Relaxed crystal structures

SrY5V6O24 (I-4m2), relaxed in r2SCAN+U:
{"group": "I-4m2", "cell": {"a": 7.194, "c": 18.998}, "sites": [["Sr", "2a", 0, 0, 0], ["Y", "4e", 0, 0, 0.3345], ["Y", "4f", 0, 0.5, 0.0827], ["Y", "2d", 0, 0.5, 0.75], ["V", "4e", 0, 0, 0.17], ["V", "2b", 0, 0, 0.5], ["V", "2c", 0, 0.5, 0.25], ["V", "4f", 0, 0.5, 0.5838], ["O", "8i", 0, 0.1901, 0.1167], ["O", "8i", 0.1839, 0, 0.2273], ["O", "8i", 0, 0.1827, 0.4423], ["O", "8i", 0, 0.3162, 0.3073], ["O", "8i", 0, 0.3155, 0.6417], ["O", "8i", 0.1751, 0.5, 0.5248]]}

Ba5V3O13 (P-3), relaxed in r2SCAN+U:
{"group": "P-3", "cell": {"a": 10.444, "c": 7.791}, "sites": [["Ba", "2d", "1/3", "2/3", -0.0158], ["Ba", "2d", "1/3", "2/3", 0.4836], ["Ba", "6g", 0.236, 0.9869, 0.2372], ["V", "6g", 0.3989, 0.3689, 0.2544], ["O", "6g", 0.3212, 0.4796, 0.2391], ["O", "6g", 0.5874, 0.4685, 0.2793], ["O", "6g", 0.3674, 0.2649, 0.0735], ["O", "6g", 0.3188, 0.2448, 0.4174], ["O", "2c", 0, 0, 0.0967]]}

NaSr9V6O25 (P3), relaxed in r2SCAN+U:
{"group": "P3", "cell": {"a": 10.041, "c": 7.402}, "sites": [["Na", "1b", "1/3", "2/3", 0.0194], ["Sr", "1b", "1/3", "2/3", 0.5067], ["Sr", "1c", "2/3", "1/3", 0.9984], ["Sr", "1c", "2/3", "1/3", 0.4942], ["Sr", "3d", 0.2454, 0.9875, 0.2442], ["Sr", "3d", 0.7315, 0.0137, 0.7549], ["V", "3d", 0.3996, 0.368, 0.2502], ["V", "3d", 0.6117, 0.644, 0.7516], ["O", "3d", 0.3173, 0.4805, 0.2499], ["O", "3d", 0.6778, 0.5154, 0.7418], ["O", "3d", 0.5975, 0.4706, 0.2462], ["O", "3d", 0.4178, 0.5473, 0.7878], ["O", "3d", 0.3455, 0.2488, 0.0678], ["O", "3d", 0.3467, 0.2515, 0.4363], ["O", "3d", 0.7166, 0.782, 0.909], ["O", "3d", 0.6406, 0.747, 0.5582], ["O", "1a", 0, 0, 0.2674]]}

Ca5V3O13 (P-1), relaxed in r2SCAN+U:
{"group": "P-1", "cell": {"a": 9.697, "b": 9.736, "c": 6.982, "alpha": 91.13, "beta": 89.74, "gamma": 119.83}, "sites": [["Ca", "2i", 0.3149, 0.6531, 0.0028], ["Ca", "2i", 0.3535, 0.6912, 0.4971], ["Ca", "2i", 0.2403, -0.0011, 0.2575], ["Ca", "2i", 1.0004, 0.2482, 0.2531], ["Ca", "2i", 0.749, 0.7505, 0.2392], ["V", "2i", 0.3934, 0.3675, 0.2602], ["V", "2i", 0.6294, 0.0288, 0.2322], ["V", "2i", 0.9719, 0.6031, 0.2565], ["O", "2i", 0.3149, 0.4898, 0.2753], ["O", "2i", 0.5136, 0.827, 0.2239], ["O", "2i", 0.1729, 0.6831, 0.2541], ["O", "2i", 0.5963, 0.4686, 0.2274], ["O", "2i", 0.5241, 0.1284, 0.2258], ["O", "2i", 0.8686, 0.4005, 0.2851], ["O", "2i", 0.2992, 0.233, 0.0808], ["O", "2i", 0.3594, 0.255, 0.4584], ["O", "2i", 0.7667, 0.0989, 0.0542], ["O", "2i", 0.7345, 0.087, 0.4401], ["O", "2i", 0.9224, 0.6976, 0.4269], ["O", "2i", 0.904, 0.633, 0.0459], ["O", "2i", -0.0073, -0.002, 0.2537]]}
